Relaxed surfaces of LiSbN2 (R-3m)

Miller indices refer to the conventional cell with roughly a = 3.1 Å, c = 14.9 Å. A slab's termination, or an adsorbate's site, needn't be the most stable one. Unless it was free, the lattice is the bulk crystal's, which may come from another functional.

A (11-23) slab (14 Li, 28 N and 14 Sb atoms), relaxed in r2SCAN:
56
Lattice="5.5326 0 0 1.7636 10.6761 0 0 0 24.7559" pbc="T T F"
Sb 3.361 8.746 6.639
N 4.3 7.092 7.361
Li 4.994 5 7.802
N 4.858 9.935 7.875
N 2.116 8.683 8.258
Li 6.63 10.47 8.25
Sb 1.548 1.862 8.379
N 0.651 3.609 8.468
Li 5.825 7.729 8.617
Sb 3.018 6.727 8.861
N 4.751 9.989 9.082
N 3.502 4.849 9.174
Li 4.494 3.198 9.636
N 0.255 0.781 9.702
N 1.12 6.301 9.771
Sb 1.732 4.306 10.051
Sb 2.829 9.537 10.144
N 2.557 2.315 10.241
N 3.577 7.614 10.617
Li 3.831 0.197 10.924
Li 4.473 5.518 11.113
N 6.698 8.997 11.302
N 5.668 3.629 11.401
Sb 1.021 1.675 11.567
Sb 1.794 6.999 11.651
N 3.635 10.404 11.906
N 2.566 5.043 11.997
Li 3.769 3.033 12.378
Li 4.651 8.371 12.378
N 4.972 1.023 12.758
N 5.667 6.339 12.85
Sb 1.975 9.744 13.104
Sb 0.984 4.392 13.189
N 1.87 2.437 13.355
N 2.604 7.746 13.454
Li 3.065 0.549 13.643
Li 3.707 5.87 13.832
N 5.725 9.129 14.139
N 4.981 3.751 14.515
Sb 6.473 7.206 14.611
Sb 5.806 1.761 14.704
N 2.649 10.441 14.985
Li 3.044 2.868 15.12
N 1.75 5.286 15.054
N 4.036 1.218 15.582
N 4.551 6.754 15.674
Sb 6.283 10.015 15.895
Li 3.477 9.013 16.139
N 1.354 2.457 16.288
Sb 5.99 4.204 16.377
Li 2.672 6.272 16.506
N 1.653 8.06 16.498
N 4.444 6.807 16.881
Li 2.544 1.066 16.953
N 5.001 9.651 17.395
Sb 5.941 7.996 18.117

A (11-23) slab (7 Li, 14 N and 7 Sb atoms), relaxed in r2SCAN with the first 10 atoms held:
28
Lattice="5.4104 0 0 -0.9017 5.4586 0 0 0 24.3335" pbc="T T F"
Sb 3.607 0.718 10.459
N 0 1.81 10.785
Li 1.803 3.224 11.207
N 3.607 4.639 11.63
Sb 0.902 0.271 11.956
N 2.705 1.363 12.282
Li 4.509 2.777 12.704
N 0.902 4.192 13.126
Sb 2.705 5.283 13.452
N 0 0.916 13.778
Li 0.65 4.243 6.999
N 1.928 0.687 7.054
Sb 3.631 1.525 7.603
N -0.173 2.69 7.762
N 4.603 0.065 8.663
Sb 0.927 1.233 8.877
N 2.711 2.26 9.321
Li 4.387 3.722 9.499
N 0.906 5.119 10.164
Li 1.801 2.381 14.094
N 3.646 3.712 14.695
Sb 0.009 4.82 15.025
N 2.66 0.531 15.316
Li 4.404 1.84 15.385
N 1.049 3.348 16.125
Sb 2.723 4.512 16.385
N 5.26 0.221 16.637
Li 1.192 1.594 16.906

A (0001) slab (6 Li, 12 N and 6 Sb atoms), relaxed in r2SCAN:
24
Lattice="3.1237 0 0 0 5.4104 0 0 0 29.9713" pbc="T T F"
Li 0 0.068 7.557
N 1.562 4.566 8.575
N 0 1.742 8.666
Sb 0 3.58 9.683
Sb 1.562 0.904 9.825
N 1.562 2.738 10.878
N 0 5.357 10.911
Li 1.562 4.469 12.339
Li 0 1.845 12.401
N 1.562 0.906 13.848
N 0 3.604 13.846
Sb 0 0 14.986
Sb 1.562 2.705 14.986
N 0 1.806 16.126
N 1.562 4.504 16.124
Li 1.562 0.941 17.633
Li 0 3.565 17.57
N 0 0.053 19.06
N 1.562 2.672 19.093
Sb 1.562 4.507 20.146
Sb 0 1.83 20.289
N 0 3.669 21.305
N 1.562 0.844 21.397
Li 0 5.342 22.414

A (10-14) slab (7 Li, 14 N and 7 Sb atoms), relaxed in r2SCAN:
28
Lattice="3.1237 0 0 0 6.3535 0 0 0 27.8332" pbc="T T F"
Li 1.562 1.772 7.201
N 0 3.451 7.151
Sb 1.562 4.771 7.349
N 0 6.289 7.331
N 1.562 4.998 9.434
Sb 0 0.102 9.46
N 1.562 1.554 9.549
Li 0 3.274 9.515
N 0 0.195 11.593
Sb 1.562 1.635 11.694
Li 1.562 4.808 11.673
N 0 3.086 11.785
N 1.562 1.727 13.823
Li 0 0 13.917
Sb 0 3.177 13.917
N 1.562 4.626 14.01
N 0 3.267 16.048
Sb 1.562 4.719 16.14
Li 1.562 1.546 16.16
N 0 6.159 16.24
Li 0 3.08 18.318
N 1.562 4.8 18.284
N 1.562 1.355 18.399
Sb 0 6.252 18.373
N 0 0.064 20.503
Sb 1.562 1.583 20.484
Li 1.562 4.582 20.632
N 0 2.903 20.683

A (10-17) slab (14 Li, 28 N and 14 Sb atoms), relaxed in r2SCAN:
56
Lattice="6.2474 0 0 -1.5618 8.1976 0 0 0 26.3623" pbc="T T F"
Li 4.694 7.709 7.221
N -0.048 6.431 7.731
N 3.196 6.417 7.73
Sb 1.579 5.047 8.122
Sb 4.706 4.952 8.233
N 0.052 3.674 8.32
N 3.111 3.674 8.366
Li 4.42 2.112 8.893
Li 1.481 2.225 8.918
N 0.009 0.433 9.365
N 3.141 0.457 9.444
Sb 0.019 7.235 9.705
Sb 3.129 7.222 9.719
N 1.57 5.819 10.074
N 4.702 5.811 10.14
Li 0.033 4.213 10.683
Li 3.087 4.204 10.673
N 4.683 2.539 11.141
N 1.561 2.541 11.154
Sb 0 1.118 11.431
Sb 3.125 1.104 11.459
N -0.006 7.9 11.741
N 3.142 7.897 11.75
Li 1.545 6.254 12.324
Li 4.707 6.259 12.293
N 0.007 4.613 12.893
N 3.117 4.609 12.882
Sb 1.559 3.184 13.193
Sb 4.688 3.2 13.169
N -0.007 1.77 13.47
N 3.13 1.775 13.48
Li 4.702 0.129 14.038
Li 1.54 0.124 14.069
N 1.544 6.684 14.612
N 4.692 6.681 14.621
Sb 0 5.265 14.932
Sb 3.123 5.279 14.903
N 1.564 3.844 15.221
N 4.687 3.842 15.209
Li -0.033 2.17 15.679
Li 3.16 2.179 15.689
N 1.545 0.573 16.222
N 4.677 0.564 16.289
Sb 1.556 7.359 16.643
Sb 4.667 7.346 16.658
N 3.106 5.926 16.918
N -0.009 5.95 16.998
Li 4.766 4.158 17.444
Li 1.827 4.271 17.469
N -0.052 2.709 18.042
N 3.136 2.709 17.997
Sb 1.542 1.431 18.129
Sb 4.668 1.336 18.24
N -1.513 8.15 18.631
N 1.489 8.164 18.632
Li -0.008 6.872 19.141
